Relaxed structures: W(110) on Si-ended Ti3SiC2(0001) (312 MAX structure)

The metal film is strained to fit the substrate, and the learned potential PET-MAD placed it. DFT then relaxed the substrate's upper half and the film's two nearest planes, with the rest of the film rigid.

The substrate's slab alone (20 C, 10 Si and 30 Ti atoms), relaxed in r2SCAN+rVV10:
60
Lattice="-4.5923 2.6514 0 -1.5308 -7.9541 0 0 0 35.6051" pbc="T T F"
Ti -4.591 -6.186 5.5
Ti -1.53 -6.186 5.5
Ti -3.06 -3.534 5.5
Ti -4.591 -0.883 5.5
Ti -1.53 -0.883 5.5
C -3.061 -7.069 6.531
C -4.591 -4.418 6.531
C -1.53 -4.418 6.531
C -3.061 -1.767 6.531
C -4.591 0.885 6.531
Ti -6.122 -5.302 7.865
Ti -3.061 -5.302 7.865
Ti -4.591 -2.651 7.865
Ti -1.53 -2.651 7.865
Ti -3.061 0.001 7.865
C -4.592 -6.186 9.128
C -1.53 -6.186 9.128
C -3.061 -3.534 9.128
C -4.592 -0.883 9.128
C -1.53 -0.883 9.128
Ti -4.592 -4.418 10.231
Ti -1.531 -4.418 10.231
Ti -3.061 -1.767 10.231
Ti -4.592 0.884 10.231
Ti -1.531 0.884 10.231
Si -3.061 -5.303 12.272
Si -4.592 -2.651 12.272
Si -1.531 -2.651 12.272
Si -3.061 0 12.272
Si 0 0 12.272
Ti -4.593 -4.422 14.301
Ti -1.53 -4.421 14.295
Ti -3.059 -1.765 14.298
Ti -4.591 0.884 14.31
Ti -1.53 0.88 14.302
C -1.532 -6.191 15.404
C -3.059 -3.538 15.402
C -4.588 -0.88 15.406
C -1.531 -0.881 15.414
C -3.063 1.764 15.412
Ti -3.062 -5.317 16.667
Ti -4.59 -2.65 16.659
Ti -1.531 -2.646 16.672
Ti -3.053 0.008 16.704
Ti -0.008 -0.007 16.703
C -1.511 -4.417 17.931
C -3.056 -1.773 17.948
C -4.594 -4.443 17.96
C -4.594 0.91 18.044
C -1.544 0.884 17.998
Ti -1.527 -6.175 19.025
Ti -3.061 -3.557 19.011
Ti -4.601 -0.883 19.031
Ti -4.555 -6.131 19.122
Ti -1.564 -0.929 19.119
Si -2.708 -5.185 21.18
Si -1.499 -3.109 21.195
Si -3.731 -2.024 21.197
Si -0.75 0.398 21.272
Si -4.719 -4.11 21.401

The substrate's slab alone (20 C, 10 Si and 30 Ti atoms), relaxed in r2SCAN+rVV10:
60
Lattice="-4.5923 2.6514 0 -1.5308 -7.9541 0 0 0 35.6051" pbc="T T F"
Ti -4.591 -6.186 5.5
Ti -1.53 -6.186 5.5
Ti -3.06 -3.534 5.5
Ti -4.591 -0.883 5.5
Ti -1.53 -0.883 5.5
C -3.061 -7.069 6.531
C -4.591 -4.418 6.531
C -1.53 -4.418 6.531
C -3.061 -1.767 6.531
C -4.591 0.885 6.531
Ti -6.122 -5.302 7.865
Ti -3.061 -5.302 7.865
Ti -4.591 -2.651 7.865
Ti -1.53 -2.651 7.865
Ti -3.061 0.001 7.865
C -4.592 -6.186 9.128
C -1.53 -6.186 9.128
C -3.061 -3.534 9.128
C -4.592 -0.883 9.128
C -1.53 -0.883 9.128
Ti -4.592 -4.418 10.231
Ti -1.531 -4.418 10.231
Ti -3.061 -1.767 10.231
Ti -4.592 0.884 10.231
Ti -1.531 0.884 10.231
Si -3.061 -5.303 12.272
Si -4.592 -2.651 12.272
Si -1.531 -2.651 12.272
Si -3.061 0 12.272
Si 0 0 12.272
Ti -4.592 -4.419 14.297
Ti -1.531 -4.419 14.297
Ti -3.062 -1.768 14.297
Ti -4.592 0.884 14.297
Ti -1.531 0.884 14.297
C -1.531 -6.186 15.407
C -3.062 -3.535 15.407
C -4.592 -0.884 15.407
C -1.531 -0.884 15.407
C -3.062 1.768 15.407
Ti -3.061 -5.303 16.686
Ti -4.592 -2.651 16.686
Ti -1.531 -2.651 16.686
Ti -3.061 0 16.686
Ti 0 0 16.686
C -4.592 -4.419 17.97
C -1.531 -4.419 17.97
C -3.062 -1.767 17.97
C -4.592 0.884 17.97
C -1.531 0.884 17.97
Ti -1.531 -6.186 19.074
Ti -3.062 -3.535 19.074
Ti -4.593 -0.884 19.074
Ti -1.531 -0.884 19.074
Ti -3.062 1.768 19.074
Si -3.063 -5.301 21.218
Si -4.594 -2.65 21.218
Si -1.532 -2.65 21.218
Si -3.063 0.002 21.218
Si -0.002 0.002 21.218

The strained film alone (24 W atoms), relaxed in r2SCAN+rVV10:
24
Lattice="-4.5923 2.6514 0 -1.5308 -7.9541 0 0 0 35.6051" pbc="T T F"
W -3.02 -6.06 23.438
W -5.316 -4.734 23.438
W -2.51 -3.408 23.438
W -4.806 -2.083 23.438
W -2 -0.757 23.438
W -4.296 0.569 23.438
W -1.623 -5.398 25.641
W -3.919 -4.072 25.641
W -1.113 -2.747 25.641
W -3.409 -1.421 25.641
W -0.602 -0.095 25.641
W -2.899 1.23 25.641
W -3.031 -6.06 27.907
W -5.327 -4.734 27.907
W -2.52 -3.409 27.907
W -4.816 -2.083 27.907
W -2.01 -0.757 27.907
W -4.306 0.568 27.907
W -1.628 -5.397 30.142
W -3.924 -4.072 30.142
W -1.117 -2.746 30.142
W -3.413 -1.42 30.142
W -0.607 -0.094 30.142
W -2.903 1.231 30.142
